Relaxed point defects in LaIn3S6 (P21/m)

Each is one defect in a periodic cell, named by the atoms that it adds and removes. Nearby atoms may have rearranged, and its site needn't be the most stable one. Unless it was free, the lattice is the bulk crystal's, which may come from another functional.

S in place of one La atom (In18La5S37, charge +1), loosely relaxed in r2SCAN:
60
Lattice="-11.041 0 0.0207 4.4273 0 -10.4614 0 -11.7644 0" pbc="T T T"
S -5.6 -10.779 -10.151
La -4.528 -6.919 -9.738
S -2.318 -4.903 -9.661
La -4.525 -2.882 -9.725
S -2.239 -8.764 -9.611
S -2.24 -1.033 -9.607
S 3.511 -10.779 -9.366
S 3.556 -6.892 -9.362
S 3.555 -2.91 -9.361
In -0.682 -6.904 -8.739
In -0.681 -2.9 -8.743
In -0.841 -10.784 -8.649
S 0.971 -8.892 -8.335
S 0.878 -4.903 -8.349
S 0.972 -0.909 -8.327
S -5.182 -8.787 -7.555
S -5.091 -4.902 -7.633
S -5.19 -1.002 -7.549
In -7.692 -4.89 -7.409
In -7.761 -8.707 -7.163
In -7.769 -1.088 -7.141
S -2.167 -10.781 -6.304
S -2.184 -6.883 -6.322
S -2.189 -2.918 -6.322
In -4.896 -10.777 -5.81
S -7.489 -10.775 -5.709
In -4.905 -6.892 -5.731
In -4.907 -2.906 -5.729
S -7.484 -6.74 -5.646
S -7.48 -3.059 -5.633
S 0.778 -4.887 -4.927
S 0.892 -8.785 -4.756
In -1.696 -8.821 -4.666
In -1.776 -4.9 -4.719
In -1.696 -0.976 -4.667
S 0.895 -1.039 -4.733
S -4.413 -4.903 -4.075
S -4.405 -0.956 -4.052
S -4.402 -8.836 -4.049
In 1.303 -10.787 -3.333
In 1.252 -6.721 -3.344
In 1.222 -3.094 -3.284
S -1.372 -10.787 -2.805
S -1.308 -6.896 -2.773
S -1.342 -2.904 -2.77
S -7.468 -10.781 -2.168
S -7.579 -6.913 -2.087
S -7.57 -2.885 -2.087
In -5.902 -8.845 -1.745
In -5.952 -4.899 -1.724
In -5.902 -0.955 -1.746
S -10.082 -4.889 -1.103
S -10.17 -9.121 -0.944
S -4.291 -6.818 -0.887
S -4.291 -2.981 -0.874
S -10.161 -0.681 -0.938
S -4.295 -10.783 -0.78
La -2.158 -8.774 -0.707
La -2.158 -1.025 -0.698
La -1.977 -4.897 -0.63

S in place of one La atom (In18La5S37, charge +3), loosely relaxed in r2SCAN:
60
Lattice="-11.041 0 0.0207 4.4273 0 -10.4614 0 -11.7644 0" pbc="T T T"
S -2.758 -0.61 -9.858
La -4.557 -7.062 -9.838
La -4.561 -3.058 -9.808
S -2.295 -8.817 -9.701
S -4.694 -11.601 -9.576
S -2.304 -4.903 -9.615
S 3.593 -6.884 -9.375
S 3.517 -2.897 -9.319
S 3.404 -10.827 -9.019
In -0.897 -10.688 -8.651
In -0.748 -6.946 -8.685
In -0.659 -3.151 -8.559
S 0.871 -8.858 -8.319
S 0.954 -5.011 -8.304
S 0.597 -0.993 -8.296
S -5.135 -0.852 -7.77
S -5.126 -4.908 -7.613
S -5.147 -8.813 -7.513
In -7.74 -8.634 -7.364
In 3.091 -1.043 -7.408
In -7.714 -4.877 -7.269
S -2.198 -6.851 -6.373
S -2.099 -10.8 -6.282
S -2.162 -2.96 -6.329
In -4.65 -10.634 -5.775
In -4.931 -6.917 -5.731
In -4.84 -3.164 -5.689
S -7.4 -2.824 -5.732
S -7.502 -6.811 -5.648
S -7.226 -10.767 -5.36
S 0.845 -8.824 -4.789
S 0.871 -5 -4.763
In -1.669 -8.746 -4.696
In -1.669 -4.957 -4.691
In -1.593 -1.03 -4.646
S 0.943 -0.96 -4.549
S -4.34 -1.051 -4.31
S -4.3 -8.777 -4.021
S -4.384 -4.979 -4.016
S -7.34 -10.761 -3.281
In 1.182 -3.113 -3.214
In 1.1 -6.957 -3.062
In 0.999 -10.64 -3.046
S -1.487 -6.844 -2.794
S -1.569 -10.841 -2.746
S -1.391 -2.867 -2.705
In -5.819 -0.995 -2.195
S -7.456 -6.879 -2.145
S -7.522 -2.886 -2.125
In -5.782 -8.738 -1.765
In -5.902 -4.895 -1.709
S -10.135 -8.918 -1.148
S -10.11 -4.925 -1.089
S -4.528 -10.884 -0.879
S -4.249 -6.832 -0.774
S -4.418 -2.868 -0.766
S -10.066 -0.711 -0.754
La -2.044 -8.823 -0.602
La -2.041 -4.885 -0.628
La -2.173 -0.963 -0.55

S in place of one La atom (In18La5S37, charge -1), loosely relaxed in r2SCAN:
60
Lattice="-11.041 0 0.0207 4.4273 0 -10.4614 0 -11.7644 0" pbc="T T T"
S -5.424 -11.471 -9.973
La -4.547 -6.946 -9.811
La -4.604 -2.781 -9.783
S -2.334 -4.869 -9.622
S -2.303 -0.97 -9.638
S -2.234 -8.766 -9.545
S 3.677 -10.964 -9.424
S 3.571 -6.855 -9.362
S 3.546 -2.828 -9.405
In -0.649 -6.893 -8.711
In -0.743 -2.901 -8.677
In -0.797 -10.781 -8.636
S 1.045 -8.903 -8.355
S 0.905 -4.889 -8.318
S 0.902 -0.946 -8.333
S -5.148 -8.833 -7.59
S -5.131 -4.891 -7.643
In -7.699 -4.968 -7.353
S -5.066 -1.195 -7.315
In -7.713 -1.105 -7.298
In -7.697 -8.756 -7.198
S -2.151 -6.868 -6.381
S -2.161 -10.816 -6.329
S -2.085 -2.945 -6.328
S -7.503 -10.842 -5.795
In -4.897 -6.92 -5.809
In -4.921 -10.819 -5.732
S -7.615 -3.056 -5.676
S -7.462 -6.822 -5.642
In -5.034 -2.948 -5.55
S 0.823 -8.798 -4.783
S 0.833 -5.082 -4.767
In -1.737 -8.831 -4.712
In -1.72 -4.919 -4.73
In -1.637 -0.993 -4.691
S 0.914 -0.975 -4.623
S -4.367 -8.835 -4.108
S -4.424 -4.92 -4.099
S -4.358 -0.974 -3.932
In 1.254 -3.13 -3.316
In 1.208 -10.63 -3.095
In 1.031 -6.929 -3.012
S -1.499 -10.758 -2.823
S -1.581 -6.823 -2.821
S -1.379 -2.954 -2.815
S -7.293 -10.697 -2.493
S -7.46 -6.842 -2.137
S -7.51 -2.891 -2.122
In -5.929 -4.89 -1.672
In -5.948 -0.883 -1.685
In -5.923 -8.803 -1.612
S -10.155 -8.761 -1.187
S -10.14 -0.756 -1.243
S -10.113 -4.859 -1.092
S -4.251 -6.836 -0.785
S -4.307 -2.974 -0.816
La -2.187 -1.008 -0.796
S -4.265 -10.739 -0.718
La -2.009 -8.79 -0.678
La -2 -4.878 -0.619

S in place of one La atom (In18La5S37, charge -3), loosely relaxed in r2SCAN:
60
Lattice="-11.041 0 0.0207 4.4273 0 -10.4614 0 -11.7644 0" pbc="T T T"
S -4.668 -0.102 -10.366
La -4.561 -6.972 -9.839
La -4.543 -2.763 -9.834
S -2.309 -8.829 -9.605
S -2.323 -4.909 -9.618
S -2.115 -1.122 -9.463
S 3.476 -10.76 -9.413
S 3.566 -6.858 -9.368
S 3.571 -2.892 -9.371
In -0.763 -6.906 -8.713
In -0.748 -10.785 -8.615
In -0.619 -2.948 -8.585
S 0.878 -8.81 -8.271
S 0.901 -4.937 -8.278
S 0.963 -0.96 -8.23
S -5.068 -8.795 -7.584
S -5.114 -4.895 -7.622
In -7.652 -8.848 -7.436
S -5.024 -1.13 -7.392
In -7.617 -0.971 -7.414
In -7.687 -4.909 -7.325
S -2.175 -10.792 -6.316
S -2.174 -6.849 -6.335
S -2.111 -2.972 -6.265
S -7.479 -10.783 -5.819
In -4.911 -10.796 -5.763
S -7.522 -6.887 -5.755
In -4.954 -6.907 -5.802
S -7.599 -2.955 -5.716
In -5.029 -2.909 -5.618
S 0.797 -8.787 -4.755
In -1.755 -8.82 -4.676
S 0.855 -4.976 -4.678
In -1.707 -4.904 -4.67
S 0.839 -0.93 -4.735
In -1.709 -0.978 -4.646
S -4.41 -8.819 -4.088
S -4.475 -4.898 -4.099
S -4.39 -0.959 -3.968
In 1.191 -2.957 -3.211
In 1.135 -10.684 -3.09
In 1.023 -6.913 -2.998
S -1.56 -10.738 -2.812
S -1.6 -6.806 -2.808
S -1.424 -2.898 -2.756
S -7.309 -10.764 -2.589
S -7.451 -6.835 -2.176
S -7.473 -2.9 -2.131
In -5.882 -4.9 -1.675
In -5.986 -8.842 -1.649
In -5.989 -0.896 -1.587
S -10.333 -0.892 -1.301
S -10.158 -8.783 -1.196
S -10.129 -4.892 -1.077
S -4.272 -6.848 -0.772
S -4.262 -2.983 -0.808
S -4.336 -10.752 -0.723
La -2.036 -8.836 -0.607
La -2.012 -4.875 -0.609
La -2.171 -0.925 -0.594

S in place of one La atom (In18La5S37, charge +2, atomic moments summing to 0.7 μB), loosely relaxed in r2SCAN:
60
Lattice="-11.041 0 0.0207 4.4273 0 -10.4614 0 -11.7644 0" pbc="T T T"
S -4.506 -11.497 -10.006
S -2.663 -0.66 -9.954
La -4.555 -7.032 -9.816
S -2.291 -8.813 -9.703
La -4.581 -2.981 -9.741
S -2.311 -4.872 -9.596
S 3.588 -6.886 -9.367
S 3.531 -2.867 -9.369
S 3.412 -10.847 -9.03
In -0.766 -6.924 -8.696
In -0.829 -10.668 -8.649
In -0.639 -3.127 -8.494
S 0.88 -8.815 -8.296
S 0.967 -5.006 -8.313
S 0.642 -0.982 -8.3
S -5.161 -4.918 -7.61
S -5.126 -8.856 -7.521
S -5.139 -1.064 -7.462
In -7.698 -8.703 -7.38
In -7.769 -1.111 -7.404
In -7.731 -4.963 -7.234
S -2.211 -6.855 -6.375
S -2.095 -10.813 -6.292
S -2.147 -2.964 -6.319
In -4.662 -10.78 -5.826
In -4.932 -6.924 -5.755
In -4.99 -3.002 -5.715
S -7.589 -2.943 -5.688
S -7.508 -6.899 -5.635
S -7.223 -10.79 -5.302
S 0.804 -8.801 -4.789
In -1.72 -8.758 -4.683
S 0.816 -5.028 -4.749
In -1.736 -4.946 -4.682
In -1.607 -1.04 -4.648
S 0.921 -0.948 -4.591
S -4.329 -8.81 -4.064
S -4.431 -4.905 -4.081
S -4.32 -1.049 -4.122
In 1.21 -3.105 -3.26
S -7.343 -10.736 -3.228
In 0.981 -10.63 -3.081
In 1.064 -6.944 -3.035
S -1.579 -10.813 -2.753
S -1.53 -6.837 -2.773
S -1.367 -2.858 -2.698
S -7.463 -6.856 -2.137
S -7.53 -2.901 -2.116
In -5.842 -0.978 -2.07
In -5.776 -8.711 -1.788
In -5.894 -4.879 -1.713
S -10.145 -8.885 -1.159
S -10.102 -4.902 -1.065
S -9.99 -0.702 -0.97
S -4.471 -10.806 -0.839
S -4.252 -6.808 -0.771
S -4.412 -2.872 -0.725
La -2.046 -8.823 -0.585
La -2.025 -4.875 -0.628
La -2.189 -0.941 -0.565

S in place of one La atom (In18La5S37, charge -2, atomic moments summing to 0.7 μB), loosely relaxed in r2SCAN:
60
Lattice="-11.041 0 0.0207 4.4273 0 -10.4614 0 -11.7644 0" pbc="T T T"
S -5.029 -11.686 -10.111
La -4.551 -6.966 -9.833
La -4.586 -2.759 -9.8
S -2.266 -8.787 -9.579
S -2.328 -4.885 -9.624
S -2.211 -1.045 -9.59
S 3.535 -10.83 -9.39
S 3.572 -6.851 -9.364
S 3.558 -2.855 -9.381
In -0.705 -6.893 -8.709
In -0.781 -10.779 -8.643
In -0.699 -2.924 -8.648
S 0.943 -8.844 -8.303
S 0.899 -4.9 -8.303
S 0.905 -0.956 -8.279
S -5.088 -8.813 -7.587
S -5.125 -4.886 -7.635
In -7.66 -8.83 -7.352
In -7.668 -1.002 -7.366
In -7.701 -4.936 -7.334
S -5.044 -1.154 -7.344
S -2.177 -6.857 -6.352
S -2.173 -10.807 -6.319
S -2.113 -2.961 -6.29
S -7.48 -10.805 -5.78
In -4.936 -6.916 -5.804
In -4.907 -10.797 -5.746
S -7.499 -6.874 -5.716
S -7.608 -2.989 -5.709
In -5.028 -2.941 -5.595
S 0.805 -8.8 -4.767
In -1.752 -8.822 -4.692
S 0.844 -5.05 -4.732
In -1.714 -4.917 -4.694
In -1.671 -0.989 -4.661
S 0.879 -0.961 -4.684
S -4.4 -8.823 -4.085
S -4.453 -4.913 -4.096
S -4.387 -0.973 -3.953
In 1.247 -3.066 -3.295
In 1.173 -10.661 -3.104
In 1.026 -6.932 -3
S -1.528 -10.751 -2.82
S -1.589 -6.82 -2.81
S -1.378 -2.92 -2.784
S -7.33 -10.746 -2.459
S -7.457 -6.841 -2.16
S -7.491 -2.905 -2.124
In -5.9 -4.9 -1.681
In -5.922 -0.907 -1.688
In -5.948 -8.823 -1.642
S -10.218 -0.809 -1.289
S -10.164 -8.779 -1.185
S -10.116 -4.869 -1.087
S -4.26 -6.838 -0.778
S -4.27 -2.975 -0.822
S -4.3 -10.744 -0.731
La -2.157 -0.951 -0.667
La -2.02 -8.821 -0.619
La -2.003 -4.875 -0.617

S in place of one In atom (In17La6S37, charge +1), loosely relaxed in r2SCAN:
60
Lattice="-11.041 0 0.0207 4.4273 0 -10.4614 0 -11.7644 0" pbc="T T T"
La -4.529 -10.793 -9.985
La -4.535 -6.86 -9.791
La -4.537 -2.948 -9.79
S -2.288 -4.905 -9.67
S -2.249 -8.855 -9.644
S -2.245 -0.949 -9.643
S 3.621 -10.786 -9.359
S 3.558 -6.82 -9.289
S 3.56 -2.982 -9.292
In -0.649 -10.783 -8.682
In -0.685 -6.868 -8.73
In -0.685 -2.938 -8.728
S 0.868 -4.903 -8.276
S 0.889 -8.819 -8.192
S 0.889 -0.986 -8.195
S -5.073 -8.815 -7.648
S -5.132 -4.905 -7.581
S -5.072 -0.99 -7.642
In -7.662 -0.976 -7.35
In -7.661 -8.835 -7.35
In -7.76 -4.903 -7.277
S -2.171 -6.81 -6.401
S -2.174 -2.993 -6.404
S -2.241 -10.787 -6.337
In -4.942 -10.782 -5.799
S -7.48 -10.789 -5.738
S -7.529 -6.9 -5.696
In -4.969 -6.851 -5.745
In -4.971 -2.957 -5.743
S -7.531 -2.909 -5.694
In -1.885 -8.742 -4.797
In -1.884 -1.064 -4.798
S 0.716 -9.145 -4.676
In -1.664 -4.901 -4.705
S 0.901 -4.904 -4.657
S 0.715 -0.664 -4.679
S -4.42 -8.829 -4.123
S -4.412 -4.905 -4.092
S -4.42 -0.974 -4.128
S 0.619 -10.787 -3.38
In 1.132 -6.85 -2.97
In 1.132 -2.956 -2.974
S -1.477 -6.905 -2.874
S -1.479 -2.906 -2.872
S -1.441 -10.787 -2.798
S -7.406 -10.78 -2.186
S -7.448 -6.873 -2.141
S -7.448 -2.928 -2.142
In -5.877 -4.9 -1.782
In -5.875 -8.879 -1.741
In -5.879 -0.92 -1.741
S -10.152 -8.729 -1.096
S -10.186 -4.902 -1.058
S -10.154 -1.077 -1.099
S -4.113 -10.783 -0.824
S -4.266 -6.881 -0.81
S -4.268 -2.924 -0.808
La -2.052 -4.9 -0.609
La -1.976 -8.775 -0.53
La -1.98 -1.026 -0.535

La in place of one S atom (In18La7S35, charge +1), loosely relaxed in r2SCAN:
60
Lattice="-11.041 0 0.0207 4.4273 0 -10.4614 0 -11.7644 0" pbc="T T T"
La -4.581 -10.81 -9.874
La -4.473 -2.946 -9.856
La -4.472 -6.906 -9.846
S -2.253 -4.92 -9.733
S -2.315 -0.983 -9.558
S 3.574 -10.803 -9.504
S -2.322 -8.868 -9.538
S 3.608 -6.883 -9.482
S 3.617 -2.969 -9.484
In -0.689 -6.871 -8.717
In -0.689 -2.967 -8.733
S 0.911 -8.832 -8.353
S 0.927 -4.918 -8.366
S 0.931 -1.029 -8.367
S -5.08 -4.915 -7.711
S -5.017 -8.898 -7.642
In -7.644 -8.697 -7.565
In -7.629 -1.143 -7.574
S -5.007 -0.95 -7.647
In -0.463 -10.828 -7.479
In -7.697 -4.921 -7.434
S -2.188 -6.695 -6.47
S -2.181 -3.058 -6.44
S -8.005 -10.804 -6.201
La -3.554 -10.803 -5.886
S -7.435 -6.856 -5.823
In -4.912 -6.852 -5.812
S -7.443 -2.983 -5.828
In -4.923 -2.981 -5.804
In -1.227 -8.716 -5.098
In -1.168 -1.124 -5.041
S 0.945 -4.932 -4.769
In -1.611 -4.912 -4.712
S 1.221 -8.802 -4.615
S 1.259 -1.047 -4.608
In -6.498 -10.78 -4.383
S -4.8 -8.925 -4.097
S -4.402 -4.915 -4.144
S -4.815 -0.901 -4.098
S -1.616 -10.858 -3.144
In 1.162 -6.822 -3.071
In 1.18 -3.044 -3.075
In 0.941 -10.8 -3.019
S -1.499 -6.949 -2.973
S -1.474 -2.907 -2.961
S -7.42 -6.917 -2.151
S -7.418 -2.933 -2.158
S -7.481 -10.8 -2.15
In -5.879 -4.925 -1.827
In -5.833 -8.823 -1.468
In -5.828 -1.019 -1.489
S -10.131 -4.93 -1.152
S -10.176 -8.852 -1.141
S -10.171 -0.994 -1.139
S -4.243 -10.801 -0.912
La -2.059 -8.876 -0.779
S -4.231 -6.869 -0.807
S -4.228 -2.977 -0.824
La -2.055 -0.973 -0.772
La -2.011 -4.926 -0.738

La in place of one S atom (In18La7S35, charge +3), loosely relaxed in r2SCAN:
60
Lattice="-11.041 0 0.0207 4.4273 0 -10.4614 0 -11.7644 0" pbc="T T T"
La -4.17 -10.695 -9.808
La -4.598 -6.844 -9.788
La -4.664 -2.857 -9.842
S -2.288 -1.002 -9.773
S -2.346 -4.866 -9.737
S -2.162 -8.692 -9.614
S 3.546 -6.75 -9.446
S 3.467 -2.814 -9.404
In -0.67 -10.705 -8.753
In -0.633 -6.761 -8.818
In -0.762 -2.93 -8.827
S 0.863 -0.882 -8.691
La -7.472 -11.665 -8.393
S 1.231 -8.971 -8.435
S 0.886 -4.824 -8.343
S -5.591 -9.163 -7.895
S -5.022 -4.883 -7.679
S -5.004 -1.005 -7.594
In -7.611 -4.894 -7.535
S -2.113 -10.737 -6.475
In -8.163 -8.777 -6.516
S -2.189 -6.874 -6.503
S -2.103 -2.905 -6.44
In 2.535 -1.659 -6.235
In -4.867 -10.718 -5.873
S -7.376 -6.697 -5.669
In -4.862 -6.693 -5.691
In -4.823 -2.896 -5.748
S -7.389 -10.914 -5.578
S -7.219 -3.557 -5.33
S 0.861 -4.972 -4.879
In -1.695 -8.759 -4.823
In -1.678 -4.929 -4.844
In -1.704 -0.952 -4.838
S 0.916 -8.846 -4.713
S 0.869 -0.987 -4.434
S -4.39 -8.76 -4.258
S -4.262 -4.845 -4.086
S -4.363 -0.905 -4.104
In 1.106 -3.202 -3.158
In 1.139 -6.833 -3.137
S -1.519 -10.702 -2.97
In 1.073 -10.678 -2.876
S -1.444 -6.863 -2.917
S -1.46 -2.964 -2.937
S -7.469 -10.684 -2.178
S -7.492 -6.852 -2.161
S -7.66 -2.799 -2.088
In -5.795 -8.737 -1.907
In -5.951 -0.911 -1.863
In -6.022 -4.824 -1.814
S -10.152 -4.89 -1.153
S -10.156 -8.807 -1.052
La -2.351 -1.046 -1.106
S -4.409 -2.973 -0.963
S -4.286 -10.628 -0.899
S -4.246 -6.816 -0.874
La -2.017 -8.683 -0.761
La -2.034 -4.834 -0.677
S -10.537 -0.516 -0.644

La in place of one S atom (In18La7S35, charge +5), relaxed in r2SCAN:
60
Lattice="-11.041 0 0.0207 4.4273 0 -10.4614 0 -11.7644 0" pbc="T T T"
La -4.637 -6.902 -9.833
S -2.379 -4.902 -9.799
La -4.64 -2.91 -9.831
La -3.91 -10.786 -9.696
S -2.082 -8.727 -9.64
S -2.077 -1.076 -9.624
S 3.514 -6.833 -9.493
S 3.513 -2.973 -9.499
In -0.753 -6.742 -8.84
In -0.755 -3.07 -8.842
La -7.236 -10.771 -8.648
In -0.495 -10.786 -8.63
S 1.247 -8.927 -8.407
S 0.852 -4.903 -8.382
S 1.267 -0.861 -8.41
S -5.167 -8.975 -7.699
In -7.63 -4.899 -7.673
S -5.049 -4.903 -7.695
S -5.181 -0.822 -7.704
S -2.037 -10.78 -6.455
S -2.195 -6.894 -6.48
S -2.199 -2.909 -6.477
In 2.464 -8.595 -6.258
In 2.477 -1.2 -6.257
S -7.404 -10.776 -5.791
In -4.75 -10.787 -5.831
In -4.896 -6.878 -5.819
In -4.894 -2.924 -5.821
S -7.417 -6.585 -5.677
S -7.414 -3.217 -5.675
S 0.797 -4.894 -4.996
In -1.768 -4.902 -4.871
In -1.76 -8.789 -4.806
In -1.762 -1.01 -4.807
S 0.841 -8.867 -4.431
S 0.842 -0.93 -4.439
S -4.417 -8.835 -4.164
S -4.433 -4.9 -4.174
S -4.415 -0.971 -4.161
In 1.157 -6.622 -3.244
In 1.154 -3.168 -3.238
S -1.442 -6.838 -2.979
S -1.442 -2.96 -2.974
S -1.553 -10.784 -2.935
In 1.031 -10.783 -2.638
S -7.422 -10.783 -2.164
S -7.603 -6.954 -2.133
S -7.601 -2.845 -2.134
In -6.029 -4.9 -1.904
In -5.859 -8.807 -1.838
In -5.859 -0.993 -1.835
S -10.146 -4.902 -1.226
La -2.199 -8.649 -0.979
S -4.348 -6.806 -0.951
S -4.348 -2.992 -0.951
La -2.197 -1.142 -0.974
S -4.201 -10.78 -0.759
La -2.034 -4.9 -0.746
S -10.391 -9.161 -0.61
S -10.381 -0.647 -0.62

La in place of one S atom (In18La7S35, charge -1), loosely relaxed in r2SCAN:
60
Lattice="-11.041 0 0.0207 4.4273 0 -10.4614 0 -11.7644 0" pbc="T T T"
La -4.627 -10.741 -9.939
La -4.54 -6.8 -9.876
S -2.384 -8.669 -9.785
La -4.608 -2.935 -9.809
S -2.32 -4.863 -9.72
S -2.403 -1.062 -9.713
S 3.633 -6.833 -9.406
S 3.519 -10.69 -9.325
S 3.519 -2.937 -9.275
In -0.653 -2.996 -8.778
In -0.815 -6.777 -8.677
In -0.611 -10.454 -8.546
S 1.007 -8.561 -8.411
S 0.887 -4.919 -8.292
S 0.805 -0.982 -8.153
S -5.282 -0.993 -7.674
S -4.972 -8.883 -7.627
S -5.1 -4.918 -7.621
In -7.616 -8.817 -7.431
In -7.695 -4.982 -7.388
In -7.891 -1.056 -7.175
La -2.695 -0.503 -6.993
S -2.215 -3.191 -6.515
S -2.176 -6.935 -6.342
S -7.431 -6.919 -5.76
In -4.856 -6.897 -5.769
S -7.564 -10.739 -5.737
S -7.507 -3.074 -5.695
In -5 -3.026 -5.705
In -5.104 -10.592 -5.401
In -1.675 -9.483 -5.448
S 0.792 -8.905 -4.794
S 0.858 -4.93 -4.76
In -1.689 -4.979 -4.651
S 1.239 -1.034 -4.501
In -1.324 -0.941 -4.361
S -4.411 -4.918 -4.1
S -4.5 -1.006 -4.129
S -4.532 -8.694 -3.885
In 0.99 -6.934 -3.211
In 1.127 -10.721 -3.07
In 1.19 -3.064 -3.043
S -1.528 -6.766 -2.769
S -1.459 -2.942 -2.79
S -1.464 -10.793 -2.62
S -7.598 -6.778 -2.241
S -7.489 -10.751 -2.146
S -7.412 -2.913 -2.147
In -5.994 -8.707 -1.781
In -5.904 -4.908 -1.8
In -5.844 -0.916 -1.798
S -10.172 -8.762 -1.15
S -10.155 -4.841 -1.105
S -10.188 -0.987 -1.029
S -4.327 -6.76 -0.798
S -4.265 -2.885 -0.812
S -4.345 -10.761 -0.722
La -2.11 -8.762 -0.718
La -2.036 -4.858 -0.611
La -2.05 -0.925 -0.516

La in place of one S atom (In18La7S35, charge -3), loosely relaxed in r2SCAN:
60
Lattice="-11.041 0 0.0207 4.4273 0 -10.4614 0 -11.7644 0" pbc="T T T"
La -4.664 -10.758 -9.951
La -4.556 -6.8 -9.873
S -2.404 -8.685 -9.814
La -4.599 -2.979 -9.831
S -2.456 -1.091 -9.806
S -2.318 -4.891 -9.721
S 3.626 -6.824 -9.395
S 3.511 -10.712 -9.299
S 3.529 -2.974 -9.291
In -0.495 -10.493 -8.734
In -0.809 -6.805 -8.694
In -0.634 -3.034 -8.722
S 1.049 -8.554 -8.368
S 0.894 -4.958 -8.235
S 0.883 -1.026 -8.173
S -4.984 -8.772 -7.727
S -5.179 -1.081 -7.736
S -5.071 -4.914 -7.605
In -7.565 -8.836 -7.361
In -7.661 -4.953 -7.396
In -7.789 -0.996 -7.182
La -2.54 -0.308 -7.083
S -2.195 -3.119 -6.541
S -2.158 -6.869 -6.366
S -7.432 -6.877 -5.751
In -4.866 -6.928 -5.757
S -7.425 -10.755 -5.703
S -7.487 -3.036 -5.705
In -4.965 -2.96 -5.697
In -1.463 -9.385 -5.609
In -4.806 -10.701 -5.392
S 0.929 -8.824 -4.723
In -1.709 -4.936 -4.658
S 0.834 -4.905 -4.748
S 1.047 -1.015 -4.584
In -1.678 -0.878 -4.285
S -4.41 -4.914 -4.12
S -4.55 -8.658 -3.857
S -4.635 -1.145 -3.842
In 1.099 -10.756 -3.122
In 0.963 -6.872 -3.13
In 1.1 -2.996 -3.078
S -1.568 -6.772 -2.788
S -1.516 -2.954 -2.761
S -1.43 -10.777 -2.543
S -7.587 -6.767 -2.248
S -7.532 -3.018 -2.153
S -7.572 -10.751 -2.122
In -6.022 -8.723 -1.819
In -5.888 -4.915 -1.79
In -6.02 -1.001 -1.778
S -10.198 -8.75 -1.125
S -10.212 -4.872 -1.127
S -10.222 -1.033 -1.037
S -4.315 -10.749 -0.819
S -4.322 -6.781 -0.773
La -2.109 -8.754 -0.687
S -4.28 -2.949 -0.732
La -2.055 -4.884 -0.592
La -2.084 -0.949 -0.484

La in place of one S atom (In18La7S35, charge +2, atomic moments summing to 0.6 μB), loosely relaxed in r2SCAN:
60
Lattice="-11.041 0 0.0207 4.4273 0 -10.4614 0 -11.7644 0" pbc="T T T"
La -4.579 -10.815 -9.897
La -4.48 -2.942 -9.875
La -4.455 -6.907 -9.843
S -2.244 -4.894 -9.686
S -2.314 -8.858 -9.566
S -2.318 -0.988 -9.608
S 3.584 -10.804 -9.498
S 3.631 -2.967 -9.472
S 3.644 -6.88 -9.448
In -0.646 -2.924 -8.772
In -0.659 -6.857 -8.73
S 0.94 -8.803 -8.38
S 0.945 -0.995 -8.399
S 0.928 -4.895 -8.335
S -5.048 -4.899 -7.692
S -5.019 -0.95 -7.664
In -0.565 -10.783 -7.644
S -5.009 -8.908 -7.644
In -7.637 -1.135 -7.564
In -7.636 -8.697 -7.53
In -7.681 -4.923 -7.425
S -2.189 -6.7 -6.481
S -2.185 -2.821 -6.362
S -8.001 -10.8 -6.182
La -3.534 -10.829 -5.943
S -7.453 -6.852 -5.798
In -4.936 -6.854 -5.804
S -7.475 -2.986 -5.821
In -4.973 -2.965 -5.784
In -1.28 -8.61 -5.013
S 0.889 -4.954 -4.772
S 1.155 -8.816 -4.664
In -1.673 -4.912 -4.699
In -1.121 -1.341 -4.71
S 1.274 -1.071 -4.643
In -6.456 -10.741 -4.402
S -4.392 -4.907 -4.155
S -4.748 -8.91 -4.122
S -4.83 -0.904 -4.113
S -1.691 -11.028 -3.387
In 0.957 -10.807 -3.057
In 1.155 -6.845 -3.071
In 1.27 -3.099 -3.082
S -1.52 -6.959 -2.939
S -1.429 -3.023 -2.836
S -7.479 -10.785 -2.182
S -7.42 -6.912 -2.16
S -7.392 -2.945 -2.164
In -5.867 -4.932 -1.798
In -5.835 -8.814 -1.486
In -5.821 -0.998 -1.519
S -10.22 -8.877 -1.183
S -10.12 -4.955 -1.15
S -10.194 -0.983 -1.188
S -4.212 -10.78 -0.968
S -4.242 -6.853 -0.814
S -4.225 -2.973 -0.85
La -2.07 -8.848 -0.685
La -2.01 -4.94 -0.661
La -2.06 -0.98 -0.727

La in place of one S atom (In18La7S35, charge +4, atomic moments summing to 0.6 μB), loosely relaxed in r2SCAN:
60
Lattice="-11.041 0 0.0207 4.4273 0 -10.4614 0 -11.7644 0" pbc="T T T"
La -4.633 -2.859 -9.863
La -4.111 -10.697 -9.822
La -4.587 -6.844 -9.782
S -2.336 -4.869 -9.744
S -2.221 -1.002 -9.739
S -2.136 -8.7 -9.608
S 3.55 -6.75 -9.451
S 3.478 -2.779 -9.428
In -0.635 -6.767 -8.835
In -0.768 -2.959 -8.797
In -0.635 -10.729 -8.689
La -7.383 -11.631 -8.479
S 1.237 -8.97 -8.445
S 0.908 -0.93 -8.366
S 0.879 -4.844 -8.346
S -5.575 -9.175 -7.89
S -5.042 -4.858 -7.68
In -7.627 -4.899 -7.577
S -4.971 -0.984 -7.631
S -2.119 -10.731 -6.462
In -8.207 -8.746 -6.511
S -2.226 -6.877 -6.493
S -2.127 -2.921 -6.443
In 2.408 -1.469 -6.189
In -4.843 -10.72 -5.886
In -4.854 -2.897 -5.79
S -7.423 -10.947 -5.651
S -7.376 -6.669 -5.672
In -4.867 -6.711 -5.687
S -7.339 -3.394 -5.499
S 0.85 -4.994 -4.888
In -1.715 -8.76 -4.812
In -1.695 -4.933 -4.847
In -1.767 -0.962 -4.843
S 0.911 -8.851 -4.707
S 0.811 -0.999 -4.4
S -4.421 -8.782 -4.236
S -4.344 -4.821 -4.095
S -4.39 -0.911 -4.137
In 1.115 -3.241 -3.16
In 1.142 -6.834 -3.131
S -1.517 -10.713 -2.965
S -1.469 -2.98 -2.951
In 1.084 -10.654 -2.861
S -1.457 -6.859 -2.933
S -7.426 -10.702 -2.199
S -7.499 -6.862 -2.145
S -7.624 -2.813 -2.127
In -5.795 -8.75 -1.872
In -6.006 -4.833 -1.831
In -5.916 -0.931 -1.847
S -10.155 -4.89 -1.152
La -2.287 -1.081 -1.114
S -10.159 -8.815 -1.034
S -4.248 -6.821 -0.897
S -4.378 -2.959 -0.924
S -4.231 -10.698 -0.822
La -2.024 -8.685 -0.78
La -2.036 -4.834 -0.686
S -10.463 -0.528 -0.692
